Relaxed structures from a DFT study of the reaction O-Hf(C5H5)(NMe2)2* + NH2 → O-Hf(C5H5)(NMe2)(NMeCH2)* + NH3 (hydrogen abstraction by a radical; following O-H* + HfCp(NMe2)3 → O-Hf(C5H5)(NMe2)2* + HNMe2; the grafted Hf is bonded to one O of the surface) on α-cristobalite SiO2(101) with 4.9 single silanols per nm²

They can include metastable forms and reference structures, such as a clean host or a free molecule. Learned potentials proposed many of the starting structures, and made any amorphous part.

A slab (C9H31HfN2O64Si32, net moment 1 μB), relaxed in r2SCAN+rVV10 with the first 40 atoms held:
139
Lattice="12.8567 0 0 -2.0524 12.6918 0 0 0 27.5" pbc="T T F"
H 7.08 2.814 6
H 3.353 5.987 6
H -0.375 9.16 6
H 8.755 12.333 6
H 1.73 0.184 6.474
H 10.859 3.357 6.474
H 7.132 6.53 6.474
H 3.405 9.703 6.474
O 5.86 1.102 7.332
O 2.133 4.275 7.332
O 11.262 7.448 7.332
O 7.535 10.621 7.332
Si 6.589 2.542 7.355
Si 2.862 5.715 7.355
Si -0.866 8.888 7.355
Si 8.264 12.061 7.355
Si 2.254 0.294 7.843
O 9.266 0.518 7.774
Si 11.383 3.467 7.843
O 5.539 3.691 7.774
Si 7.656 6.64 7.843
O 1.812 6.864 7.774
Si 3.929 9.813 7.843
O 10.942 10.037 7.774
O 0 2.816 7.898
O 9.129 5.989 7.898
O 5.402 9.162 7.898
O 1.675 12.335 7.898
Si 5.232 0.017 8.345
O 2.383 1.84 8.29
Si 1.505 3.19 8.345
O 11.512 5.013 8.29
Si 10.634 6.363 8.345
O 7.785 8.186 8.29
Si 6.907 9.536 8.345
O 4.058 11.358 8.29
O 7.806 2.577 8.414
O 4.078 5.75 8.414
O 0.351 8.923 8.414
O 9.48 12.096 8.414
Si 9.108 1.721 8.851
O 10.408 2.678 8.864
Si 5.375 4.891 8.86
O 6.68 5.845 8.864
Si 1.649 8.064 8.853
O 2.954 9.017 8.865
Si 10.777 11.238 8.851
O -0.774 12.189 8.865
O 5.225 0.625 9.848
O 1.538 3.875 9.797
O 10.667 7.004 9.824
O 6.953 10.165 9.826
O 1.443 7.486 10.349
O 10.544 10.672 10.346
O 8.936 1.157 10.354
O 5.183 4.333 10.369
O 0.144 2.14 11.162
Si 0.88 3.584 11.23
O 9.186 5.348 11.222
O 5.478 8.499 11.223
Si 4.608 0.387 11.326
Si 9.992 6.753 11.26
Si 6.273 9.913 11.258
O 1.761 11.668 11.33
O -0.184 4.75 11.582
O 8.986 7.967 11.6
O 5.265 11.131 11.573
O 3.606 1.595 11.708
Si 9.425 1.379 11.883
Si 5.65 4.525 11.912
Si 1.913 7.675 11.886
Si 11.056 10.865 11.87
O -0.345 10.202 12.041
O 10.907 0.794 12.127
O 7.131 3.927 12.146
O 3.395 7.076 12.11
Si 12.465 1.145 12.333
O 9.518 2.945 12.268
O 2.05 3.637 12.333
O 5.769 6.093 12.301
O 2.021 9.226 12.304
O -1.656 12.429 12.255
O 5.803 0.392 12.421
Si 8.675 4.315 12.37
O 11.146 6.746 12.395
Si 4.933 7.471 12.358
O 7.417 9.919 12.402
Si 1.179 10.607 12.414
Si -0.396 5.866 12.737
Si 5.093 12.24 12.744
O 8.387 0.58 12.825
Si 3.326 2.754 12.81
O 0.879 6.859 12.832
Si 8.754 9.079 12.754
O 10.005 10.1 12.844
O 4.619 3.736 12.878
O -0.136 1.902 13.757
O 8.905 5.022 13.826
O 5.111 8.202 13.814
O 1.314 11.21 13.888
H 0.8 1.971 14.02
H 4.883 10.521 14.131
O 2.821 2.169 14.222
H -0.438 4.212 14.239
H 9.811 4.973 14.162
O -0.732 5.129 14.152
H 8.717 7.414 14.246
H 6.003 8.185 14.184
O 8.455 8.34 14.176
O 4.97 11.481 14.176
H 3.219 1.485 14.857
H 3.09 8.93 15.093
H 10.474 11.963 15.124
H 5.628 0.447 15.339
H 1.182 0.338 15.372
C -1.424 12.128 15.604
H 5.195 2.09 15.835
Hf 1.195 11.303 15.846
C 2.726 9.367 16.011
H 10.496 9.744 15.987
C 5.116 1.029 16.108
N 3.716 0.621 16.215
N -0.806 11.129 16.304
H 0.873 8.2 16.409
H 4.228 10.958 16.44
C 1.556 8.983 16.709
C 3.334 10.428 16.729
C 11.152 10.095 16.792
H 3.047 2.455 17.031
H 5.655 0.89 17.056
H -1.144 9.245 17.174
C 3.045 1.383 17.265
H 2.006 1.064 17.373
H 10.519 10.488 17.594
C 1.444 9.805 17.858
C 2.54 10.694 17.871
H 3.545 1.256 18.236
H 0.647 9.778 18.586
H 2.729 11.461 18.608

A slab (C9H31HfN2O64Si32, net moment 1 μB), relaxed in r2SCAN+rVV10 with the first 40 atoms held:
139
Lattice="12.8567 0 0 -2.0524 12.6918 0 0 0 27.5" pbc="T T F"
H 7.08 2.814 6
H 3.353 5.987 6
H -0.375 9.16 6
H 8.755 12.333 6
H 1.73 0.184 6.474
H 10.859 3.357 6.474
H 7.132 6.53 6.474
H 3.405 9.703 6.474
O 5.86 1.102 7.332
O 2.133 4.275 7.332
O 11.262 7.448 7.332
O 7.535 10.621 7.332
Si 6.589 2.542 7.355
Si 2.862 5.715 7.355
Si -0.866 8.888 7.355
Si 8.264 12.061 7.355
Si 2.254 0.294 7.843
O 9.266 0.518 7.774
Si 11.383 3.467 7.843
O 5.539 3.691 7.774
Si 7.656 6.64 7.843
O 1.812 6.864 7.774
Si 3.929 9.813 7.843
O 10.942 10.037 7.774
O 0 2.816 7.898
O 9.129 5.989 7.898
O 5.402 9.162 7.898
O 1.675 12.335 7.898
Si 5.232 0.017 8.345
O 2.383 1.84 8.29
Si 1.505 3.19 8.345
O 11.512 5.013 8.29
Si 10.634 6.363 8.345
O 7.785 8.186 8.29
Si 6.907 9.536 8.345
O 4.058 11.358 8.29
O 7.806 2.577 8.414
O 4.078 5.75 8.414
O 0.351 8.923 8.414
O 9.48 12.096 8.414
Si 9.107 1.72 8.853
O 10.408 2.677 8.863
Si 5.378 4.893 8.855
O 6.68 5.847 8.864
Si 1.649 8.067 8.852
O 2.954 9.018 8.864
Si 10.778 11.238 8.853
O -0.775 12.192 8.864
O 5.258 0.612 9.844
O 1.521 3.841 9.818
O 10.661 7.006 9.822
O 6.922 10.18 9.824
O 1.442 7.501 10.35
O 10.565 10.668 10.348
O 8.932 1.155 10.356
O 5.187 4.331 10.359
O 0.099 2.145 11.23
O 9.181 5.346 11.218
O 5.452 8.523 11.224
Si 4.601 0.394 11.301
Si 0.849 3.58 11.253
Si 9.974 6.759 11.254
Si 6.246 9.937 11.264
O 1.722 11.698 11.336
O 3.61 1.644 11.583
O -0.194 4.765 11.594
O 8.956 7.964 11.585
O 5.235 11.147 11.61
Si 9.397 1.377 11.894
Si 5.653 4.548 11.897
Si 1.907 7.708 11.886
Si 11.051 10.853 11.883
O 3.382 7.091 12.114
O -0.345 10.219 12.098
O 10.87 0.775 12.158
O 7.123 3.939 12.152
O 9.508 2.946 12.267
O 5.764 6.115 12.274
O 2.017 9.259 12.307
O -1.679 12.417 12.277
O 5.756 0.413 12.435
Si 12.425 1.12 12.378
O 2.017 3.625 12.371
Si 8.672 4.32 12.371
O 11.125 6.762 12.392
Si 4.922 7.49 12.36
O 7.403 9.934 12.393
Si 1.18 10.644 12.456
Si 3.339 2.761 12.718
Si -0.411 5.895 12.737
Si 8.726 9.075 12.744
O 8.34 0.605 12.833
O 4.599 3.765 12.847
O 0.861 6.887 12.817
O 9.989 10.08 12.831
Si 5.048 12.259 12.781
O -0.174 1.818 13.833
O 8.901 5.03 13.824
O 5.089 8.194 13.82
O 1.353 11.271 13.919
H 0.754 1.828 14.113
O 2.955 2.011 14.117
H 3.342 1.136 14.249
H 9.804 4.986 14.167
O -0.741 5.175 14.162
H 5.979 8.225 14.195
O 8.414 8.338 14.161
O 4.922 11.553 14.233
H -0.41 4.279 14.289
H 8.692 7.418 14.25
H 4.727 10.609 14.267
H 2.789 7.738 14.745
H 1.178 8.465 14.903
H -1.132 11.892 15.227
H 5.138 0.956 15.441
H 10.584 10.563 15.403
C 2.061 8.131 15.457
Hf 1.486 10.911 15.903
C -1.473 11.11 15.918
H 1.738 7.318 16.116
N 2.64 9.234 16.234
C 4.726 0.418 16.282
N -0.381 10.226 16.282
H 2.637 1.194 16.449
H 11.286 8.527 16.663
C 3.411 0.532 16.807
H 10.941 11.608 16.795
H 4.116 7.86 16.877
C 3.746 8.875 16.938
H 4.382 11.834 16.875
C 3.369 12.158 17.055
C -0.819 9.161 17.155
H 0.022 8.529 17.445
H 4.255 9.605 17.545
C 1.256 12.354 17.921
H -1.279 9.553 18.076
C 2.493 11.691 18.069
H 0.376 12.208 18.529
H 2.722 10.939 18.809

A slab (C9H31HfN2O64Si32, net moment 1 μB), relaxed in r2SCAN+rVV10 with the first 40 atoms held:
139
Lattice="12.8567 0 0 -2.0524 12.6918 0 0 0 27.5" pbc="T T F"
H 7.08 2.814 6
H 3.353 5.987 6
H -0.375 9.16 6
H 8.755 12.333 6
H 1.73 0.184 6.474
H 10.859 3.357 6.474
H 7.132 6.53 6.474
H 3.405 9.703 6.474
O 5.86 1.102 7.332
O 2.133 4.275 7.332
O 11.262 7.448 7.332
O 7.535 10.621 7.332
Si 6.589 2.542 7.355
Si 2.862 5.715 7.355
Si -0.866 8.888 7.355
Si 8.264 12.061 7.355
Si 2.254 0.294 7.843
O 9.266 0.518 7.774
Si 11.383 3.467 7.843
O 5.539 3.691 7.774
Si 7.656 6.64 7.843
O 1.812 6.864 7.774
Si 3.929 9.813 7.843
O 10.942 10.037 7.774
O 0 2.816 7.898
O 9.129 5.989 7.898
O 5.402 9.162 7.898
O 1.675 12.335 7.898
Si 5.232 0.017 8.345
O 2.383 1.84 8.29
Si 1.505 3.19 8.345
O 11.512 5.013 8.29
Si 10.634 6.363 8.345
O 7.785 8.186 8.29
Si 6.907 9.536 8.345
O 4.058 11.358 8.29
O 7.806 2.577 8.414
O 4.078 5.75 8.414
O 0.351 8.923 8.414
O 9.48 12.096 8.414
Si 9.108 1.721 8.851
O 10.408 2.678 8.864
Si 5.375 4.891 8.86
O 6.68 5.845 8.864
Si 1.649 8.064 8.853
O 2.954 9.018 8.865
Si 10.776 11.238 8.851
O -0.774 12.188 8.865
O 5.225 0.628 9.847
O 1.537 3.875 9.797
O 10.667 7.003 9.824
O 6.954 10.166 9.825
O 1.444 7.486 10.349
O 10.541 10.67 10.344
O 8.938 1.156 10.354
O 5.183 4.332 10.369
O 0.144 2.14 11.164
Si 0.88 3.584 11.231
O 9.188 5.346 11.224
O 5.482 8.496 11.222
Si 4.608 0.387 11.324
Si 9.993 6.751 11.261
Si 6.275 9.912 11.258
O 1.763 11.667 11.323
O -0.183 4.751 11.584
O 8.987 7.966 11.6
O 5.265 11.127 11.575
O 3.605 1.593 11.711
Si 9.426 1.376 11.884
Si 5.651 4.524 11.911
Si 1.915 7.677 11.886
Si 11.057 10.863 11.866
O -0.343 10.2 12.033
O 10.908 0.793 12.13
O 7.131 3.926 12.145
O 3.397 7.078 12.111
Si 12.467 1.142 12.333
O 9.518 2.942 12.27
O 2.052 3.638 12.332
O 5.77 6.092 12.302
O 2.022 9.228 12.305
O -1.655 12.426 12.25
O 5.803 0.391 12.419
Si 8.676 4.313 12.37
O 11.147 6.746 12.396
Si 4.936 7.47 12.358
O 7.42 9.919 12.401
Si 1.179 10.609 12.408
Si -0.394 5.867 12.738
Si 5.091 12.238 12.745
O 8.388 0.576 12.825
Si 3.326 2.754 12.812
O 0.88 6.861 12.832
Si 8.756 9.079 12.753
O 10.009 10.099 12.845
O 4.621 3.734 12.878
O -0.129 1.894 13.759
O 8.904 5.02 13.827
O 5.115 8.202 13.812
O 1.31 11.218 13.88
H 0.809 1.956 14.02
H 4.888 10.52 14.134
O 2.82 2.174 14.225
H -0.43 4.217 14.244
H 9.81 4.97 14.164
O -0.728 5.131 14.154
H 8.719 7.415 14.247
H 6.008 8.182 14.183
O 8.457 8.341 14.177
O 4.961 11.482 14.178
H 3.217 1.492 14.863
H 3.108 8.969 15.063
H 10.5 12.011 15.099
H 5.625 0.46 15.308
H 1.146 0.415 15.529
C -1.415 12.156 15.618
H 5.203 2.099 15.827
H 10.544 9.724 15.819
Hf 1.185 11.317 15.837
C 2.73 9.388 15.984
C 5.128 1.035 16.091
N 3.728 0.629 16.218
H 0.883 8.199 16.339
N -0.817 11.13 16.294
H 4.216 10.981 16.459
C 1.555 8.982 16.66
C 11.139 10.053 16.678
C 3.321 10.44 16.728
H 5.682 0.885 17.028
H 3.065 2.457 17.053
H -1.159 9.201 17.057
C 3.081 1.385 17.287
H 2.049 1.056 17.43
H 10.447 10.394 17.454
C 1.423 9.782 17.823
C 2.512 10.68 17.864
H 3.612 1.263 18.241
H 0.617 9.736 18.539
H 2.686 11.435 18.617
